Relaxed structures: Ca9In4N

One point defect at a time was put into Ca9In4N: In vacancy; N interstitial. The perfect cell has 28 atoms. Its lattice was held, and the atoms relaxed.

A neutral In vacancy in Ca9In4N (P-1), 28-atom cell, relaxed in r2SCAN:
27
Lattice="6.2715 6.2708 -2.6471 -6.2716 6.2708 -2.6471 0 0 10.5885" pbc="T T T"
Ca -1.695 7.604 -2.673
Ca 1.085 10.481 -2.645
In 1.407 3.056 -0.003
Ca -1.321 4.77 -0.018
N 6.243 6.279 -0.038
Ca -4.185 7.361 -0.013
Ca 1.393 7.936 -0.003
In -1.398 9.435 -0.013
Ca 4.187 5.131 0.084
In -3.223 4.81 2.645
Ca 1.617 4.919 2.65
Ca 1.078 10.431 2.643
Ca -1.058 2.118 2.662
Ca -6.257 6.274 2.655
Ca -1.664 7.621 2.667
In 3.23 7.682 2.66
Ca 4.183 5.145 5.203
In 1.461 3.043 5.309
Ca -1.365 4.637 5.31
N 6.231 6.268 5.336
Ca -4.181 7.294 5.309
Ca 1.345 7.946 5.297
In -1.502 9.533 5.297
Ca 0.014 12.499 5.285
Ca -1.041 2.117 7.929
In -3.247 4.767 7.938
Ca 1.689 4.88 7.943

A neutral In vacancy in Ca9In4N (P-1), 28-atom cell, relaxed in PBEsol:
27
Lattice="6.1905 6.1902 -2.6133 -6.1911 6.1906 -2.6137 0.0004 0.0002 10.4544" pbc="T T T"
Ca -1.646 7.491 -2.638
Ca 1.059 10.324 -2.612
In 1.424 3.009 -0.005
Ca -1.289 4.723 -0.016
N 6.162 6.199 -0.04
Ca -4.11 7.253 -0.012
Ca 1.364 7.81 -0.014
In -1.403 9.324 -0.014
Ca 4.111 5.078 0.079
Ca -1.041 2.11 2.616
In -3.192 4.742 2.617
Ca 1.577 4.872 2.618
Ca -1.606 7.509 2.632
In 3.194 7.617 2.627
Ca 1.052 10.279 2.61
Ca 4.107 5.089 5.142
Ca 0.008 0.007 5.234
In 1.472 2.991 5.241
Ca -1.326 4.594 5.242
Ca -4.109 7.194 5.24
Ca 1.318 7.819 5.239
In -1.505 9.412 5.232
Ca 0.004 12.344 5.219
N 6.148 6.189 5.272
Ca -1.028 2.107 7.843
In -3.214 4.694 7.833
Ca 1.642 4.836 7.84

A neutral N interstitial in Ca9In4N (P-1), 28-atom cell, relaxed in r2SCAN:
29
Lattice="6.2715 6.2708 -2.6471 -6.2716 6.2708 -2.6471 0 0 10.5885" pbc="T T T"
Ca -1.659 7.532 -2.654
Ca 1.007 10.379 -2.656
N 0.003 12.519 -2.655
In 3.181 7.798 -2.648
In -1.745 9.519 -0.059
In 1.634 3.049 0.044
Ca -1.35 4.553 -0.033
Ca 4.142 5.286 -0.03
Ca -0.03 12.489 0
Ca -4.136 7.229 0.061
Ca 1.251 7.937 0.216
Ca -0.996 2.113 2.604
In -3.2 4.767 2.635
Ca 1.487 5.245 2.629
Ca -1.33 7.577 2.634
N 1.022 7.677 2.627
In 3.347 7.792 2.628
Ca 1.034 10.301 2.642
N -0.006 12.492 2.635
Ca 1.257 7.9 5.053
In 1.554 3.087 5.232
Ca -4.147 7.232 5.208
Ca -1.343 4.553 5.311
Ca 4.142 5.224 5.303
In -1.662 9.503 5.339
In -3.239 4.678 7.941
Ca 1.607 4.967 7.936
Ca -6.234 6.236 7.924
Ca -1.041 2.057 7.97

A neutral N interstitial in Ca9In4N (P-1), 28-atom cell, relaxed in PBEsol:
29
Lattice="6.1905 6.1902 -2.6133 -6.1911 6.1906 -2.6137 0.0004 0.0002 10.4544" pbc="T T T"
Ca -1.614 7.42 -2.62
In 3.15 7.723 -2.611
Ca 0.968 10.22 -2.624
N 0.003 12.357 -2.624
In -1.76 9.414 -0.059
In 1.65 2.996 0.042
Ca -1.307 4.514 -0.03
Ca 4.064 5.248 -0.032
Ca -0.027 12.33 0.001
Ca -4.06 7.104 0.051
Ca 1.213 7.819 0.203
Ca -0.956 2.11 2.572
In -3.171 4.659 2.6
Ca 1.466 5.181 2.598
Ca -1.335 7.472 2.602
N 0.992 7.578 2.595
In 3.318 7.724 2.592
Ca 1.003 10.152 2.61
N -0.006 12.337 2.604
Ca 1.226 7.784 5.001
In 1.576 3.024 5.164
Ca -1.304 4.514 5.242
Ca 4.069 5.183 5.239
Ca -4.072 7.121 5.153
In -1.671 9.396 5.273
In -3.204 4.594 7.843
Ca 1.569 4.915 7.833
Ca -6.157 6.159 7.823
Ca -1.005 2.059 7.868
